Relaxed surfaces of BaLa2O4 (Fd-3m)

Miller indices refer to the conventional cell with roughly a = 10.5 Å. A slab's termination, or an adsorbate's site, needn't be the most stable one. Unless it was free, the lattice is the bulk crystal's, which may come from another functional.

A (311) slab (16 Ba, 32 La and 64 O atoms), relaxed in r2SCAN:
112
Lattice="12.8514 0 0 4.2838 14.2078 0 0 0 28.4552" pbc="T T F"
La 7.723 7.338 7.944
O 8.609 5.554 8.707
O 9.449 8.343 8.697
O 8.808 1.462 8.877
O 11.905 11.65 8.866
O 3.319 8.734 9.038
O 2.235 5.154 9.055
O 1.149 1.563 9.168
Ba 11.44 2.134 9.207
Ba 13.699 9.655 9.212
O 4.413 12.245 9.227
La 3.02 2.899 9.502
La 4.002 6.554 9.452
O 6.242 7.788 9.505
La 5.13 10.106 9.498
La 10.662 6.466 9.642
La 12.985 13.516 9.584
La 6.319 13.66 9.563
Ba 7.573 3.402 9.833
Ba 9.829 10.686 9.854
O 3.903 0.812 10.092
O 4.979 4.359 10.18
O 7.209 11.372 10.19
O 11.668 4.48 10.467
O 12.588 7.576 10.464
O 10.817 0.347 10.804
O 14.179 11.483 10.806
La 13.854 5.494 11.025
La 16.158 12.574 11.343
O 2.284 3.528 11.637
O 3.2 6.544 11.607
O 4.629 10.408 11.708
O 9.915 6.705 11.768
O 5.549 13.544 11.751
O 12.108 13.775 11.76
Ba 7.446 7.449 12.058
Ba 5.305 0.34 12.157
O 8.75 3.199 12.154
O 10.907 10.244 12.204
La 4.316 4.534 12.509
La 6.614 11.547 12.542
La 10.701 4.515 12.742
La 9.628 0.96 12.763
La 11.796 8.07 12.752
La 12.866 11.629 12.773
Ba 0.999 1.639 12.853
Ba 3.159 8.734 13.015
O 12.714 5.85 13.176
O 14.807 12.969 13.415
O 5.372 2.581 13.473
O 6.267 5.666 13.488
O 11.417 2.41 13.599
O 13.585 9.421 13.607
O 7.578 9.532 13.568
O 8.54 12.614 13.555
La 7.459 3.603 14.172
La 9.677 10.604 14.283
O 3.55 4.787 14.848
O 8.596 1.594 14.901
O 9.557 4.676 14.888
O 5.718 11.798 14.856
O 2.329 1.239 15.04
O 10.868 8.542 14.967
O 11.763 11.627 14.982
O 4.421 8.358 15.279
Ba 13.976 5.474 15.44
Ba 16.136 12.569 15.602
La 4.269 2.579 15.682
La 5.339 6.138 15.704
La 6.434 9.693 15.713
La 7.507 13.248 15.692
La 10.521 2.66 15.914
La 12.819 9.674 15.947
O 6.228 3.964 16.251
O 8.386 11.009 16.301
Ba 11.83 13.868 16.298
Ba 9.689 6.759 16.397
O 5.027 0.433 16.695
O 11.586 0.664 16.704
O 12.506 3.8 16.747
O 7.22 7.503 16.687
O 13.935 7.664 16.848
O 14.851 10.68 16.818
La 0.977 1.634 17.113
La 3.281 8.713 17.431
O 2.957 2.725 17.649
O 6.318 13.86 17.651
O 4.547 6.632 17.992
O 5.467 9.728 17.988
O 9.926 2.836 18.265
O 12.156 9.849 18.276
O 13.232 13.396 18.363
Ba 7.306 3.521 18.602
Ba 9.563 10.806 18.622
La 6.473 7.741 18.813
La 10.816 0.547 18.892
La 4.15 0.692 18.871
O 10.893 6.42 18.95
La 12.005 4.102 18.957
La 13.133 7.654 19.003
La 14.115 11.309 18.953
O 12.722 1.963 19.228
Ba 3.436 4.553 19.243
Ba 5.696 12.074 19.248
O 15.986 12.644 19.287
O 13.817 5.474 19.417
O 14.9 9.054 19.4
O 5.23 2.557 19.589
O 8.327 12.745 19.578
O 8.526 8.654 19.748
O 7.686 5.865 19.758
La 9.413 6.87 20.511

A (100) slab (12 Ba, 24 La and 48 O atoms), relaxed in r2SCAN with the first 30 atoms held:
84
Lattice="7.4198 0 0 0 14.8395 0 0 0 31.5397" pbc="T T F"
Ba 3.71 1.855 13.147
Ba 3.71 9.275 13.147
O 0 3.975 14.271
O 0 7.155 14.271
O 0 11.395 14.271
O 0 14.574 14.271
La 1.855 5.565 14.458
La 5.565 5.565 14.458
La 1.855 12.985 14.458
La 5.565 12.985 14.458
O 3.71 3.975 14.646
O 3.71 7.155 14.646
O 3.71 11.395 14.646
O 3.71 14.574 14.646
Ba 0 1.855 15.77
Ba 0 9.275 15.77
O 2.12 5.565 16.894
O 5.3 5.565 16.894
O 2.12 12.985 16.894
O 5.3 12.985 16.894
La 3.71 0 17.081
La 3.71 3.71 17.081
La 3.71 7.42 17.081
La 3.71 11.13 17.081
O 2.12 1.855 17.269
O 5.3 1.855 17.269
O 2.12 9.275 17.269
O 5.3 9.275 17.269
Ba 0 5.565 18.393
Ba 0 12.985 18.393
Ba 0 12.986 8.12
O 3.71 0.285 9.113
O 3.71 10.847 9.114
La 1.92 1.852 9.327
La 5.5 1.852 9.327
La 1.921 9.28 9.327
La 5.499 9.28 9.327
O 0 0.111 9.367
O 3.71 3.266 9.373
O 3.71 7.866 9.375
O 0 11.02 9.368
O 0 3.2 9.49
O 0 7.934 9.489
Ba 3.71 5.564 10.47
Ba 3.71 12.987 10.524
O 1.599 1.804 11.641
O 5.82 1.804 11.641
O 1.602 9.327 11.643
O 5.818 9.327 11.643
La 0 3.739 11.785
La 0 7.391 11.782
La 0 11.141 11.871
La 0 14.831 11.874
O 1.585 5.568 12.03
O 5.835 5.568 12.03
O 1.575 12.984 12.029
O 5.845 12.984 12.029
O 3.71 3.378 19.445
O 3.71 0.242 19.495
O 3.71 10.873 19.49
La 1.868 1.818 19.737
La 5.552 1.818 19.737
O 3.71 7.725 19.737
La 1.866 9.319 19.697
La 5.554 9.319 19.697
O 0 0.242 19.908
O 0 3.526 19.928
O 0 7.73 19.853
O 0 10.87 19.937
Ba 3.71 5.274 21.006
Ba 3.71 13.021 21.11
O 1.45 1.955 22.037
O 5.97 1.955 22.037
La 0 3.739 22.234
La 0 7.364 22.163
O 1.655 9.245 22.154
O 5.765 9.245 22.154
La 0 0.017 22.263
La 0 11.259 22.256
O 1.449 12.993 22.271
O 5.971 12.993 22.271
O 1.613 5.765 22.365
O 5.807 5.765 22.365
Ba 3.71 8.132 22.908
